Relaxed crystal structures

SrMo2SnAs6 (P-3m1), relaxed in r2SCAN:
{"group": "P-3m1", "cell": {"a": 3.801, "c": 17.885}, "sites": [["Sr", "1a", 0, 0, 0], ["Mo", "2c", 0, 0, 0.2028], ["Sn", "1b", 0, 0, 0.5], ["As", "2d", "1/3", "2/3", 0.1225], ["As", "2d", "1/3", "2/3", 0.2799], ["As", "2d", "1/3", "2/3", 0.4153]]}

SrMo2SnAs6 (P-1), relaxed in r2SCAN:
{"group": "P-1", "cell": {"a": 4.93, "b": 6.917, "c": 13.65, "alpha": 86.95, "beta": 88.58, "gamma": 70.62}, "sites": [["Mo", "2i", 0.1332, 0.9626, 0.0991], ["Mo", "2i", 0.1511, 0.4526, 0.0899], ["As", "2i", 0.7182, 0.8222, 0.0522], ["As", "2i", 0.7215, 0.3076, 0.0508], ["As", "2i", 0.3292, 0.1546, 0.2222], ["As", "2i", 0.3278, 0.643, 0.2218], ["As", "2i", 0.8422, 0.9839, 0.2643], ["As", "2i", 0.8705, 0.5248, 0.2483], ["Sr", "2i", 0.5561, 0.7507, 0.4167], ["Sn", "2i", 0.988, 0.2162, 0.3967]]}

SrMo2SnAs6 (P-1), relaxed in r2SCAN:
{"group": "P-1", "cell": {"a": 9.159, "b": 6.821, "c": 27.561, "alpha": 93.68, "beta": 87.74, "gamma": 89.83}, "sites": [["As", "2i", 0.1318, 0.0001, 0.0077], ["As", "2i", 0.1323, 0.5024, 0.0079], ["As", "2i", 0.6306, 0.2532, 0.0078], ["As", "2i", 0.6341, 0.7535, 0.0085], ["Mo", "2i", 0.7146, 0.0249, 0.0733], ["Mo", "2i", 0.7139, 0.5148, 0.0724], ["Mo", "2i", 0.2141, 0.2649, 0.0727], ["Mo", "2i", 0.2152, 0.7711, 0.0722], ["As", "2i", 0.4228, 0.0211, 0.0944], ["As", "2i", 0.4205, 0.5231, 0.0963], ["As", "2i", 0.9233, 0.277, 0.0958], ["As", "2i", 0.9206, 0.7767, 0.0979], ["As", "2i", 0.1346, 0.0362, 0.1466], ["As", "2i", 0.1378, 0.5318, 0.1474], ["As", "2i", 0.6364, 0.2886, 0.1453], ["As", "2i", 0.6399, 0.7937, 0.1468], ["Mo", "2i", 0.8486, 0.0673, 0.1713], ["Mo", "2i", 0.843, 0.5423, 0.1691], ["Mo", "2i", 0.3469, 0.2719, 0.1685], ["Mo", "2i", 0.3393, 0.7925, 0.1682], ["As", "2i", 0.4749, 0.0389, 0.224], ["As", "2i", 0.4117, 0.5453, 0.2331], ["As", "2i", 0.9724, 0.3294, 0.229], ["As", "2i", 0.9161, 0.8217, 0.2375], ["As", "2i", 0.7401, 0.1914, 0.2593], ["As", "2i", 0.6686, 0.5434, 0.2445], ["As", "2i", 0.2531, 0.2087, 0.2585], ["As", "2i", 0.1819, 0.8403, 0.2492], ["Sr", "2i", 0.0073, 0.0793, 0.3326], ["Sr", "2i", 0.5101, 0.0711, 0.3375], ["Sr", "2i", 0.2638, 0.5766, 0.3379], ["Sr", "2i", 0.7871, 0.5792, 0.3419], ["As", "2i", 0.0161, 0.4399, 0.4088], ["As", "2i", 0.5133, 0.4467, 0.4053], ["As", "2i", 0.2549, 0.948, 0.407], ["As", "2i", 0.7575, 0.9487, 0.4079], ["Sn", "2i", 0.0039, 0.8067, 0.456], ["Sn", "2i", 0.5007, 0.8058, 0.4555], ["Sn", "2i", 0.2603, 0.3055, 0.4565], ["Sn", "2i", 0.7528, 0.3075, 0.4567]]}

SrMo2SnAs6 (P-1), relaxed in r2SCAN:
{"group": "P-1", "cell": {"a": 4.785, "b": 6.966, "c": 52.231, "alpha": 89.26, "beta": 93.39, "gamma": 88.68}, "sites": [["Mo", "2i", 0.0161, 0.2511, 0.0262], ["Mo", "2i", 0.7833, 0.8581, 0.032], ["Mo", "2i", 0.8165, 0.3603, 0.0843], ["Mo", "2i", 0.5827, 0.9669, 0.0899], ["Mo", "2i", 0.6172, 0.471, 0.1425], ["Mo", "2i", 0.3804, 0.0786, 0.1482], ["Mo", "2i", 0.4256, 0.5737, 0.1989], ["Mo", "2i", 0.1692, 0.1937, 0.2054], ["As", "2i", 0.5405, 0.1923, 0.0464], ["As", "2i", 0.259, 0.9166, 0.0118], ["As", "2i", 0.0634, 0.5645, 0.0514], ["As", "2i", 0.7364, 0.5447, 0.0067], ["As", "2i", 0.3403, 0.3013, 0.1045], ["As", "2i", 0.059, 0.026, 0.0698], ["As", "2i", 0.8642, 0.6745, 0.1095], ["As", "2i", 0.5363, 0.6536, 0.0649], ["As", "2i", 0.1389, 0.4113, 0.1624], ["As", "2i", 0.8568, 0.136, 0.1278], ["As", "2i", 0.6713, 0.7866, 0.168], ["As", "2i", 0.3365, 0.7644, 0.1233], ["As", "2i", 0.956, 0.5279, 0.2204], ["As", "2i", 0.6572, 0.2455, 0.1857], ["As", "2i", 0.4298, 0.888, 0.2311], ["As", "2i", 0.1432, 0.8741, 0.1825], ["As", "2i", 0.4308, 0.3774, 0.242], ["As", "2i", 0.8525, 0.0826, 0.2426], ["Sr", "2i", 0.8849, 0.6191, 0.2784], ["Sr", "2i", 0.3732, 0.0986, 0.2852], ["As", "2i", 0.4205, 0.7345, 0.317], ["As", "2i", 0.9022, 0.2566, 0.3172], ["Sn", "2i", 0.6774, -0.0036, 0.3482], ["Sn", "2i", 0.1748, 0.4956, 0.3485], ["As", "2i", 0.9614, 0.7523, 0.3794], ["As", "2i", 0.4594, 0.2499, 0.3796], ["Sr", "2i", 0.4625, 0.887, 0.4157], ["Sr", "2i", 0.9617, 0.3865, 0.4156], ["As", "2i", 0.4859, 0.5328, 0.4521], ["As", "2i", 0.9863, 0.0331, 0.4522], ["Sn", "2i", 0.5173, 0.1892, 0.4775], ["Sn", "2i", 0.0174, 0.689, 0.4774]]}

SrMo2SnAs6 (P-1), relaxed in r2SCAN:
{"group": "P-1", "cell": {"a": 4.838, "b": 6.951, "c": 52.179, "alpha": 90.87, "beta": 94.9, "gamma": 87.99}, "sites": [["Mo", "2i", 0.022, 0.2565, 0.0262], ["Mo", "2i", 0.7922, 0.8656, 0.0319], ["Mo", "2i", 0.8371, 0.3782, 0.0843], ["Mo", "2i", 0.6064, 0.9871, 0.0899], ["Mo", "2i", 0.6527, 0.502, 0.1425], ["Mo", "2i", 0.4176, 0.1116, 0.1481], ["Mo", "2i", 0.4756, 0.6178, 0.1989], ["Mo", "2i", 0.2221, 0.2384, 0.2054], ["As", "2i", 0.5524, 0.2024, 0.0464], ["As", "2i", 0.2617, 0.9195, 0.0118], ["As", "2i", 0.0768, 0.5754, 0.0516], ["As", "2i", 0.7379, 0.5466, 0.0066], ["As", "2i", 0.3669, 0.3238, 0.1045], ["As", "2i", 0.0766, 0.0415, 0.0698], ["As", "2i", 0.8919, 0.6979, 0.1097], ["As", "2i", 0.5525, 0.6682, 0.0647], ["As", "2i", 0.1802, 0.4476, 0.1624], ["As", "2i", 0.8889, 0.1644, 0.1279], ["As", "2i", 0.7129, 0.8233, 0.168], ["As", "2i", 0.3673, 0.7919, 0.1231], ["As", "2i", 0.0136, 0.5765, 0.2201], ["As", "2i", 0.7038, 0.2858, 0.1858], ["As", "2i", 0.4921, 0.9391, 0.231], ["As", "2i", 0.1871, 0.9145, 0.1822], ["As", "2i", 0.4944, 0.428, 0.2419], ["As", "2i", 0.9123, 0.1351, 0.2426], ["Sr", "2i", 0.9396, 0.6839, 0.2775], ["Sr", "2i", 0.4342, 0.1608, 0.2849], ["As", "2i", 0.489, 0.8015, 0.3169], ["As", "2i", 0.9719, 0.3244, 0.3171], ["Sn", "2i", 0.7566, 0.0701, 0.3478], ["Sn", "2i", 0.2536, 0.5691, 0.3481], ["As", "2i", 0.044, 0.8299, 0.3794], ["As", "2i", 0.5424, 0.3278, 0.3797], ["Sr", "2i", 0.557, 0.97, 0.4148], ["Sr", "2i", 0.0563, 0.4697, 0.4148], ["As", "2i", 0.5723, 0.609, 0.4505], ["As", "2i", 0.0725, 0.1088, 0.4506], ["Sn", "2i", 0.8655, 0.3691, 0.4819], ["Sn", "2i", 0.3658, 0.8691, 0.4819]]}

SrMo2SnAs6 (P-1), no spin, relaxed in r2SCAN:
{"group": "P-1", "cell": {"a": 4.747, "b": 6.988, "c": 26.345, "alpha": 89.35, "beta": 97.19, "gamma": 87.97}, "sites": [["Mo", "2i", 0.0379, 0.2517, 0.0524], ["Mo", "2i", 0.8061, 0.8595, 0.0642], ["Mo", "2i", 0.8898, 0.3525, 0.1654], ["Mo", "2i", 0.6402, 0.9738, 0.1781], ["As", "2i", 0.5748, 0.1922, 0.0923], ["As", "2i", 0.2669, 0.9168, 0.0232], ["As", "2i", 0.1118, 0.5654, 0.1033], ["As", "2i", 0.7412, 0.5464, 0.0142], ["As", "2i", 0.4353, 0.3085, 0.2084], ["As", "2i", 0.1127, 0.025, 0.1387], ["As", "2i", 0.9221, 0.6685, 0.2294], ["As", "2i", 0.5953, 0.6552, 0.1326], ["As", "2i", 0.9273, 0.1538, 0.2514], ["As", "2i", 0.3552, 0.8604, 0.2525], ["Sr", "2i", 0.3997, 0.3929, 0.3236], ["Sr", "2i", 0.9061, 0.8794, 0.3392], ["As", "2i", 0.951, 0.5171, 0.4017], ["As", "2i", 0.4566, 0.0417, 0.4066], ["Sn", "2i", 0.0113, 0.1881, 0.4579], ["Sn", "2i", 0.5101, 0.6843, 0.4521]]}

SrMo2SnAs6 (P-1), relaxed in r2SCAN:
{"group": "P-1", "cell": {"a": 4.756, "b": 7.021, "c": 51.605, "alpha": 88.21, "beta": 91.17, "gamma": 88.39}, "sites": [["Mo", "2i", 0.0055, 0.2472, 0.0264], ["Mo", "2i", 0.7708, 0.8536, 0.0323], ["Mo", "2i", 0.7826, 0.3481, 0.0851], ["Mo", "2i", 0.547, 0.9541, 0.0909], ["Mo", "2i", 0.5599, 0.4503, 0.1438], ["Mo", "2i", 0.3226, 0.0568, 0.1498], ["Mo", "2i", 0.3459, 0.5442, 0.201], ["Mo", "2i", 0.0885, 0.1644, 0.2074], ["As", "2i", 0.5218, 0.1855, 0.0469], ["As", "2i", 0.2546, 0.915, 0.0119], ["As", "2i", 0.0428, 0.5562, 0.0519], ["As", "2i", 0.7339, 0.5446, 0.0069], ["As", "2i", 0.2984, 0.2864, 0.1056], ["As", "2i", 0.0314, 0.016, 0.0706], ["As", "2i", 0.8204, 0.6579, 0.1106], ["As", "2i", 0.5106, 0.6452, 0.0656], ["As", "2i", 0.0741, 0.3876, 0.164], ["As", "2i", 0.8063, 0.1173, 0.1292], ["As", "2i", 0.6047, 0.7609, 0.1697], ["As", "2i", 0.2875, 0.7475, 0.1247], ["As", "2i", 0.8675, 0.4956, 0.2228], ["As", "2i", 0.5842, 0.2191, 0.1875], ["As", "2i", 0.3398, 0.8563, 0.2333], ["As", "2i", 0.0717, 0.8482, 0.1845], ["As", "2i", 0.3319, 0.3405, 0.2445], ["As", "2i", 0.7589, 0.047, 0.245], ["Sr", "2i", 0.7644, 0.5728, 0.2813], ["Sr", "2i", 0.2611, 0.0585, 0.2887], ["As", "2i", 0.2705, 0.6954, 0.3208], ["As", "2i", 0.7726, 0.2171, 0.3227], ["Sn", "2i", 0.2947, 0.3612, 0.3487], ["Sn", "2i", 0.7991, 0.8606, 0.3463], ["Sn", "2i", 0.2306, -0.0179, 0.3926], ["Sn", "2i", 0.7331, 0.4845, 0.3931], ["As", "2i", 0.2559, 0.638, 0.4186], ["As", "2i", 0.7558, 0.1362, 0.418], ["Sr", "2i", 0.2642, 0.2804, 0.4552], ["Sr", "2i", 0.7641, 0.7812, 0.4554], ["As", "2i", 0.2627, 0.9214, 0.4952], ["As", "2i", 0.7629, 0.4216, 0.4951]]}

SrMo2SnAs6 (P1), relaxed in r2SCAN:
{"group": "P1", "cell": {"a": 4.886, "b": 6.963, "c": 13.098, "alpha": 77.82, "beta": 81.04, "gamma": 85.69}, "sites": [["Mo", "1a", 0.118, 0.195, 0.989], ["Mo", "1a", 0.8553, 0.7901, 0.0179], ["Mo", "1a", 0.8017, 0.2096, 0.2222], ["Mo", "1a", 0.536, 0.8333, 0.2404], ["As", "1a", 0.602, 0.1159, 0.064], ["As", "1a", 0.3809, 0.873, 0.9371], ["As", "1a", 0.1098, 0.4653, 0.0936], ["As", "1a", 0.8782, 0.5287, 0.8997], ["As", "1a", 0.2803, 0.1366, 0.3119], ["As", "1a", 0.0702, 0.91, 0.1604], ["As", "1a", 0.7579, 0.4989, 0.3426], ["As", "1a", 0.5502, 0.5387, 0.1506], ["As", "1a", 0.712, -0.0715, 0.3976], ["As", "1a", 0.1496, 0.6649, 0.3897], ["Sr", "1a", 0.3659, 0.2523, 0.5221], ["Sr", "1a", 0.9689, 0.7465, 0.6189], ["As", "1a", 0.7819, 0.3226, 0.6602], ["As", "1a", 0.4187, 0.8571, 0.7387], ["Sn", "1a", 0.9618, 0.0709, 0.8184], ["Sn", "1a", 0.4333, 0.447, 0.8204]]}

SrMo2SnAs6 (P-1), relaxed in r2SCAN:
{"group": "P-1", "cell": {"a": 6.487, "b": 9.868, "c": 15.378, "alpha": 83.44, "beta": 87.62, "gamma": 71.4}, "sites": [["Sr", "2i", 0.2229, 0.1833, 0.4589], ["Sr", "2i", 0.2856, 0.6064, 0.3631], ["Mo", "2i", 0.0392, 0.8995, 0.0848], ["Mo", "2i", 0.0671, 0.3606, 0.9727], ["Mo", "2i", 0.4246, 0.6385, 0.0264], ["Mo", "2i", 0.4552, 0.1016, 0.9184], ["Sn", "2i", 0.1079, 0.7022, 0.7493], ["Sn", "2i", 0.4928, 0.9743, 0.7613], ["As", "2i", 0.0456, 0.9418, 0.3889], ["As", "2i", 0.0766, 0.9781, 0.7612], ["As", "2i", 0.1347, 0.271, 0.8235], ["As", "2i", 0.1445, 0.4483, 0.5613], ["As", "2i", 0.1867, 0.1168, 0.05], ["As", "2i", 0.2314, 0.5546, 0.9079], ["As", "2i", 0.2704, 0.4352, 0.0905], ["As", "2i", 0.2726, 0.6405, 0.5897], ["As", "2i", 0.297, 0.3179, 0.2451], ["As", "2i", 0.3106, 0.8828, 0.9513], ["As", "2i", 0.3676, 0.7335, 0.1732], ["As", "2i", 0.4397, 0.8832, 0.3858]]}
